Relaxed surfaces of Zn7Cu11Pd2 (I4/mmm)

Miller indices refer to the conventional cell with roughly a = 3.7 Å, c = 36.4 Å. A slab's termination, or an adsorbate's site, needn't be the most stable one. Unless it was free, the lattice is the bulk crystal's, which may come from another functional.

A (001) slab (11 Cu, 2 Pd and 7 Zn atoms), relaxed in r2SCAN with the first 8 atoms held:
20
Lattice="3.6533 0 0 0 3.6533 0 0 0 31.0461" pbc="T T F"
Cu 0 0 12.895
Zn 1.827 1.827 12.921
Cu 1.827 0 14.709
Cu 0 1.827 14.709
Cu 0 0 16.504
Zn 1.827 1.827 16.504
Cu 1.827 0 18.299
Cu 0 1.827 18.299
Zn 1.827 0 7.139
Zn 0 1.827 7.139
Pd 0 0 9.121
Zn 1.827 1.827 9.311
Cu 1.827 0 11.127
Cu 0 1.827 11.127
Cu 0 0 20.116
Zn 1.827 1.827 20.082
Cu 1.827 0 21.88
Cu 0 1.827 21.88
Pd 0 0 23.746
Zn 1.827 1.827 23.782

A (001) slab (22 Cu, 4 Pd and 14 Zn atoms), relaxed in r2SCAN:
40
Lattice="5.1666 0 0 0 5.1666 0 0 0 33.0071" pbc="T T F"
Zn 1.292 1.292 7.272
Zn 1.292 3.875 7.272
Pd 0.095 0 9.147
Pd 2.488 2.583 9.147
Zn 2.716 0 9.254
Zn 5.034 2.583 9.254
Cu 1.292 1.292 11.124
Cu 3.875 1.292 11.103
Cu 1.292 3.875 11.124
Cu 3.875 3.875 11.103
Zn 2.585 0 12.916
Cu 5.164 0 12.887
Cu 2.586 2.583 12.887
Zn 5.165 2.583 12.916
Cu 1.292 1.292 14.704
Cu 3.875 1.292 14.706
Cu 1.292 3.875 14.704
Cu 3.875 3.875 14.706
Cu 0.002 0 16.504
Zn 2.583 0 16.504
Zn 0.001 2.583 16.504
Cu 2.581 2.583 16.504
Cu 1.292 1.292 18.303
Cu 3.875 1.292 18.301
Cu 1.292 3.875 18.303
Cu 3.875 3.875 18.301
Zn 2.585 0 20.091
Cu 5.164 0 20.12
Cu 2.586 2.583 20.12
Zn 5.165 2.583 20.091
Cu 1.292 1.292 21.883
Cu 3.875 1.292 21.904
Cu 1.292 3.875 21.883
Cu 3.875 3.875 21.904
Zn 2.716 0 23.753
Zn 5.034 2.583 23.753
Pd 0.095 0 23.86
Pd 2.488 2.583 23.86
Zn 1.292 1.292 25.735
Zn 1.292 3.875 25.735

A (1 1 10) slab (55 Cu, 10 Pd and 35 Zn atoms), relaxed in r2SCAN:
100
Lattice="5.1666 0 0 0 22.7494 0 0 0 23.107" pbc="T T F"
Zn 0 6.032 7.048
Zn 1.305 8.477 7.126
Zn 3.862 8.477 7.126
Zn 2.583 1.497 7.173
Zn 0 19.809 7.241
Cu 0 1.486 7.328
Cu 1.289 3.706 7.264
Cu 3.877 3.706 7.264
Pd 2.583 6.116 7.298
Zn 0 10.95 7.277
Zn 2.583 15.378 7.297
Pd 2.583 10.784 7.425
Cu 1.294 13.162 7.446
Cu 3.873 13.162 7.446
Cu 0 15.388 7.446
Cu 1.289 17.598 7.424
Cu 3.877 17.598 7.424
Cu 2.583 19.821 7.4
Cu 1.296 22.026 7.365
Cu 3.87 22.026 7.365
Cu 1.299 2.245 9.343
Cu 3.868 2.245 9.343
Zn 2.583 4.518 9.299
Zn 0 0.032 9.406
Cu 2.583 0.048 9.404
Pd 0 4.648 9.393
Zn 1.28 7.007 9.389
Zn 3.887 7.007 9.389
Pd 0 9.333 9.409
Cu 1.286 20.566 9.439
Cu 3.88 20.566 9.439
Cu 1.282 11.695 9.522
Cu 3.884 11.695 9.522
Zn 0 13.912 9.505
Cu 2.583 13.91 9.489
Cu 1.3 16.131 9.482
Cu 3.867 16.131 9.482
Cu 0 18.359 9.458
Zn 2.583 18.354 9.473
Zn 2.583 9.441 9.563
Zn 0 3.018 11.439
Cu 1.292 0.788 11.47
Cu 3.874 0.788 11.47
Pd 2.583 3.188 11.515
Cu 1.287 19.108 11.536
Cu 3.88 19.108 11.536
Cu 0 21.345 11.519
Zn 2.583 21.316 11.511
Zn 1.289 5.508 11.554
Zn 3.877 5.508 11.554
Pd 2.583 7.828 11.592
Cu 1.292 10.228 11.637
Cu 3.874 10.228 11.637
Cu 0 12.42 11.588
Zn 2.583 12.449 11.596
Cu 1.287 14.657 11.571
Cu 3.88 14.657 11.571
Zn 0 16.883 11.554
Cu 2.583 16.883 11.554
Zn 0 7.998 11.668
Zn 2.583 1.575 13.544
Cu 0 15.407 13.649
Zn 2.583 15.411 13.634
Cu 1.3 17.634 13.625
Cu 3.867 17.634 13.625
Zn 0 19.853 13.602
Cu 2.583 19.855 13.618
Cu 1.282 22.07 13.586
Cu 3.884 22.07 13.586
Pd 0 1.683 13.698
Zn 1.28 4.008 13.718
Zn 3.887 4.008 13.718
Pd 0 6.368 13.714
Zn 0 10.984 13.701
Cu 2.583 10.968 13.703
Cu 1.286 13.199 13.668
Cu 3.88 13.199 13.668
Zn 2.583 6.497 13.808
Cu 1.299 8.771 13.764
Cu 3.868 8.771 13.764
Pd 2.583 0.232 15.682
Cu 1.296 11.739 15.743
Cu 3.87 11.739 15.743
Cu 2.583 13.944 15.707
Cu 1.289 16.168 15.683
Cu 3.877 16.168 15.683
Cu 0 18.377 15.661
Cu 1.294 20.603 15.661
Cu 3.873 20.603 15.661
Zn 0 0.066 15.83
Pd 2.583 4.9 15.809
Cu 1.289 7.31 15.843
Cu 3.877 7.31 15.843
Cu 0 9.529 15.779
Zn 2.583 18.387 15.81
Zn 2.583 9.519 15.934
Zn 0 13.956 15.866
Zn 1.305 2.539 15.981
Zn 3.862 2.539 15.981
Zn 0 4.984 16.059

A (118) slab (55 Cu, 10 Pd and 35 Zn atoms), relaxed in r2SCAN with the first 38 atoms held:
100
Lattice="5.1666 0 0 2.5833 21.3887 0 0 0 25.3275" pbc="T T F"
Cu 3.875 13.6 10.607
Cu 6.458 13.6 10.607
Zn 2.583 11.405 10.871
Cu 5.167 11.405 10.871
Cu 1.292 9.209 11.135
Cu 3.875 9.209 11.135
Cu 2.583 6.997 11.389
Zn 5.167 7.02 11.402
Cu 1.292 4.821 11.664
Cu 3.875 4.821 11.664
Pd 5.167 2.427 11.818
Zn 2.583 2.597 11.912
Zn 1.292 0.086 12.002
Zn 3.875 0.086 12.002
Zn 5.167 18.964 12.091
Pd 2.583 19.134 12.185
Cu 3.875 16.741 12.34
Cu 6.458 16.741 12.34
Zn 2.583 14.541 12.601
Cu 5.167 14.564 12.614
Cu 3.875 12.352 12.869
Cu 6.458 12.352 12.869
Cu 2.583 10.157 13.133
Zn 5.167 10.157 13.133
Cu 1.292 7.961 13.396
Cu 3.875 7.961 13.396
Cu 5.167 5.749 13.651
Zn 2.583 5.772 13.664
Cu 1.292 3.573 13.925
Cu 3.875 3.573 13.925
Pd 2.583 1.179 14.08
Zn 5.167 1.349 14.174
Zn 3.875 20.227 14.264
Zn 6.458 20.227 14.264
Zn 2.583 17.716 14.353
Pd 5.167 17.886 14.447
Cu 3.875 15.493 14.602
Cu 6.458 15.493 14.602
Zn 2.584 4.979 7.237
Zn 1.284 2.573 7.328
Zn 3.884 2.573 7.328
Cu 1.291 7.144 7.293
Cu 3.878 7.144 7.294
Pd 5.167 4.863 7.415
Zn 2.584 0.165 7.481
Pd 5.168 0.266 7.732
Cu 3.878 19.26 7.898
Cu 6.455 19.26 7.899
Zn 2.583 17.059 8.001
Cu 5.166 17.06 8.158
Cu 3.87 14.87 8.4
Cu 6.464 14.869 8.401
Zn 5.166 12.669 8.503
Cu 2.584 12.683 8.655
Cu 1.275 10.5 8.9
Cu 3.891 10.5 8.9
Zn 2.584 8.347 9.052
Cu 5.167 8.305 9.1
Cu 1.305 6.054 9.446
Cu 3.862 6.053 9.446
Pd 2.582 3.682 9.544
Zn 1.303 1.368 9.727
Zn 3.863 1.368 9.727
Zn 5.166 3.821 9.679
Zn 2.581 20.252 9.864
Pd 5.165 20.409 9.927
Cu 3.868 17.998 10.095
Cu 6.464 17.997 10.095
Cu 2.583 15.819 10.356
Zn 5.166 15.795 10.365
Zn 5.166 13.307 14.844
Cu 2.584 13.309 14.862
Cu 3.868 11.119 15.112
Cu 6.466 11.12 15.112
Zn 2.584 8.923 15.363
Cu 5.167 8.923 15.376
Cu 1.284 6.735 15.636
Cu 3.883 6.735 15.636
Cu 2.583 4.517 15.854
Zn 5.167 4.518 15.858
Cu 1.31 2.243 16.221
Cu 3.855 2.245 16.221
Pd 2.582 21.266 16.296
Zn 5.166 21.365 16.543
Pd 2.584 16.62 16.61
Zn 6.47 18.943 16.65
Zn 5.167 16.487 16.741
Zn 3.863 18.942 16.651
Cu 3.874 14.271 16.817
Cu 6.459 14.272 16.818
Cu 5.167 12.076 17.058
Zn 2.583 12.098 17.211
Cu 1.287 9.897 17.322
Cu 3.88 9.897 17.323
Cu 2.582 7.717 17.582
Zn 5.167 7.737 17.743
Cu 1.293 5.55 17.829
Cu 3.872 5.55 17.828
Cu 5.165 3.404 18.001
Zn 2.582 3.385 18.09

A (116) slab (55 Cu, 10 Pd and 35 Zn atoms), relaxed in r2SCAN:
100
Lattice="5.1666 0 0 0 20.2673 0 0 0 25.8622" pbc="T T F"
Zn 0 3.239 7.255
Cu 2.583 3.232 7.347
Cu 1.294 13.651 7.448
Cu 3.873 13.651 7.448
Zn 0 11.494 7.629
Cu 1.29 1.138 7.778
Cu 3.877 1.138 7.778
Pd 2.583 11.403 7.833
Zn 1.298 9.128 7.98
Zn 3.868 9.128 7.98
Zn 2.583 19.263 8.095
Cu 0 19.292 8.26
Zn 0 6.762 8.368
Pd 2.583 6.896 8.612
Cu 1.31 17.166 8.707
Cu 3.856 17.166 8.707
Cu 1.271 4.567 8.984
Cu 3.895 4.567 8.984
Zn 0 15.041 9.057
Cu 2.583 15.003 9.116
Cu 0 2.363 9.631
Zn 2.583 2.37 9.623
Cu 1.28 12.799 9.709
Cu 3.887 12.799 9.709
Cu 1.299 0.193 10.099
Cu 3.868 0.193 10.099
Pd 0 10.456 10.07
Zn 2.583 10.596 10.197
Zn 1.284 8.173 10.51
Zn 3.883 8.173 10.51
Zn 0 18.292 10.582
Cu 2.583 18.302 10.576
Zn 2.583 5.698 10.887
Pd 0 5.886 10.97
Cu 1.291 16.122 11.04
Cu 3.875 16.122 11.04
Cu 1.282 3.539 11.427
Cu 3.885 3.539 11.427
Cu 0 13.981 11.511
Zn 2.583 13.985 11.538
Zn 0 1.347 11.975
Cu 2.583 1.396 11.962
Cu 1.287 11.811 12.045
Cu 3.88 11.811 12.045
Cu 1.295 19.467 12.443
Cu 3.872 19.467 12.443
Pd 2.583 9.459 12.501
Zn 0 9.616 12.541
Zn 1.291 7.17 12.931
Zn 3.875 7.17 12.931
Cu 0 17.304 12.931
Zn 2.583 17.304 12.931
Zn 0 4.725 13.321
Pd 2.583 4.882 13.361
Cu 1.295 15.141 13.42
Cu 3.872 15.141 13.42
Cu 1.287 2.529 13.817
Cu 3.88 2.529 13.817
Cu 2.583 12.945 13.901
Zn 0 12.994 13.888
Zn 2.583 0.356 14.324
Cu 0 0.359 14.351
Cu 1.282 10.802 14.436
Cu 3.885 10.802 14.436
Cu 1.291 18.486 14.823
Cu 3.875 18.486 14.823
Pd 0 8.454 14.892
Zn 2.583 8.642 14.975
Zn 0 16.316 15.28
Cu 2.583 16.306 15.286
Zn 1.284 6.167 15.352
Zn 3.883 6.167 15.352
Zn 2.583 3.745 15.665
Pd 0 3.884 15.792
Cu 1.299 14.147 15.763
Cu 3.868 14.147 15.763
Cu 1.28 1.541 16.153
Cu 3.887 1.541 16.153
Cu 0 11.978 16.232
Zn 2.583 11.97 16.24
Cu 2.583 19.605 16.747
Zn 0 19.567 16.805
Cu 1.271 9.774 16.878
Cu 3.895 9.774 16.878
Pd 2.583 7.444 17.25
Cu 1.31 17.442 17.155
Cu 3.856 17.442 17.155
Zn 0 7.578 17.494
Cu 0 15.316 17.602
Zn 2.583 15.345 17.768
Zn 1.298 5.212 17.882
Zn 3.868 5.212 17.882
Pd 2.583 2.937 18.03
Cu 1.29 13.203 18.084
Cu 3.877 13.203 18.084
Zn 0 2.846 18.233
Cu 1.294 0.689 18.414
Cu 3.873 0.689 18.414
Cu 2.583 11.108 18.516
Zn 0 11.102 18.607
